Relaxed crystal structures

LaGaBiSb (C2221), relaxed in r2SCAN+rVV10:
{"group": "C222_1", "cell": {"a": 4.422, "b": 23.191, "c": 4.463}, "sites": [["La", "4b", 0, 0.1336, 0.25], ["Ga", "4a", 0.1483, 0, 0], ["Bi", "4b", 0, 0.7505, 0.25], ["Sb", "4b", 0, 0.4135, 0.25]]}
